Relaxed structures from a DFT study of the reaction Si-OH + HCl → Si-Cl + H2O of one molecule with one Si-OH bond in amorphous SiO2 with one OH group to six Si (modelled as Si36O75H6)

They can include metastable forms, forms that only their symmetry keeps from distorting, and reference structures, such as a clean host or a free molecule. Many lattices were held, and may come from another functional. Learned potentials proposed many of the starting structures, and made any amorphous part.

A cell of the film after the reaction, with the volatile product taken out (1 Cl, 5 H, 74 O and 36 Si atoms), relaxed in r2SCAN+rVV10:
116
Lattice="12.1212 -0.1404 -0.359 -0.1419 11.7578 -0.3131 -0.3611 -0.3112 11.8695" pbc="T T T"
O 7.96 0.94 -0.173
O 9.267 9.677 -0.158
O 0.426 0.086 0.035
Si 1.947 0.614 0.184
Si 7.613 4.381 0.224
O 10.506 1.449 0.275
O 8.799 3.359 0.61
O 7.96 5.913 0.577
O 1.814 2.119 0.749
Si 9 1.76 0.751
Si 2.242 3.668 0.774
O 2.567 11.341 0.87
O 6.291 3.843 0.96
O 3.45 7.74 1.178
Si 9.745 9.314 1.341
O 3.738 3.677 1.355
O 11.358 9.341 1.377
O 1.299 4.633 1.67
O 9.366 7.804 1.763
Si 8.037 6.89 1.871
O 6.838 7.991 1.901
Si 5.103 4.261 1.951
O 5.033 5.862 2.027
O 0.453 7.119 2.233
O 8.851 1.265 2.283
O 9.1 10.405 2.356
Si 2.175 10.965 2.411
Si 3.972 6.986 2.502
O 1.626 9.459 2.64
Si 0.23 8.653 2.706
Si 1.224 5.804 2.789
O 5.891 10.304 2.797
O 1.175 0.279 3.104
O 8.06 5.887 3.138
O 2.72 6.27 3.236
Si 6.166 8.758 3.158
Si 9.383 0.132 3.3
O 5.393 3.666 3.405
O 3.436 11.093 3.37
O 4.753 8.011 3.48
O 5.55 1.062 3.627
O 10.914 0.375 3.709
Si 4.99 11.307 3.703
O 11.687 8.505 3.824
O 0.411 2.621 4.058
O 0.427 5.243 4.073
H 7.954 6.162 4.056
Si 0.309 1.023 4.218
O 3.308 2.363 4.308
Si 4.936 2.407 4.282
O 7.17 8.697 4.418
Cl 8.347 0.294 5.034
Si 0.265 3.934 4.99
H 2.903 2.009 5.113
O 10.899 3.719 5.289
Si 11.187 8.706 5.335
O 5.096 10.982 5.286
O 9.593 9.022 5.419
O 0.881 0.638 5.688
H 5.95 10.973 5.735
O 5.51 2.588 5.779
Si 8.049 8.659 5.756
O 1.377 3.992 6.166
O 11.492 7.358 6.172
O 7.948 7.119 6.264
O -0.092 10.057 6.335
O 4.746 5.013 6.682
Si 0.403 11.536 6.703
Si 10.401 4.034 6.793
O 8.947 4.742 6.803
O 7.404 9.669 6.866
Si 4.886 3.431 7
H 5.371 5.614 7.111
O 3.394 2.824 7.317
O 11.511 5.044 7.438
O 11.476 0.345 7.501
Si 8.468 6.158 7.46
Si 1.96 3.543 7.603
Si 11.326 6.638 7.611
O 10.379 2.712 7.714
O 1.892 -0.212 7.913
O 9.792 6.835 8.13
O 5.895 3.2 8.238
Si 11.57 1.768 8.268
O 0.903 2.54 8.309
O 7.225 5.983 8.465
Si 7.201 9.802 8.476
O 2.263 4.742 8.656
O 3.534 10.233 8.948
O 7.056 11.37 8.934
O 0.273 7.335 9.023
O 5.85 9.052 8.984
Si 2.093 10.933 9.05
H 7.258 5.355 9.209
O 8.481 9.078 9.153
O 0.905 9.874 9.349
Si 5.661 3.154 9.822
O 11.382 1.545 9.853
Si 4.681 9.667 9.934
O 9.865 11.076 9.911
Si 0.342 8.557 10.081
O 4.28 3.894 10.194
Si 2.871 4.697 10.154
O 10.949 8.668 10.218
Si 9.58 9.52 10.248
O 5.663 1.608 10.275
O 6.919 3.972 10.491
O 2.271 0.266 10.575
Si 6.496 0.261 10.586
O 3.104 6.192 10.689
O 5.329 10.88 10.809
Si 10.927 0.432 10.931
O 4.026 8.592 10.92
O 1.841 3.924 11.129
O 1.382 8.143 11.244
Si 2.893 7.586 11.466
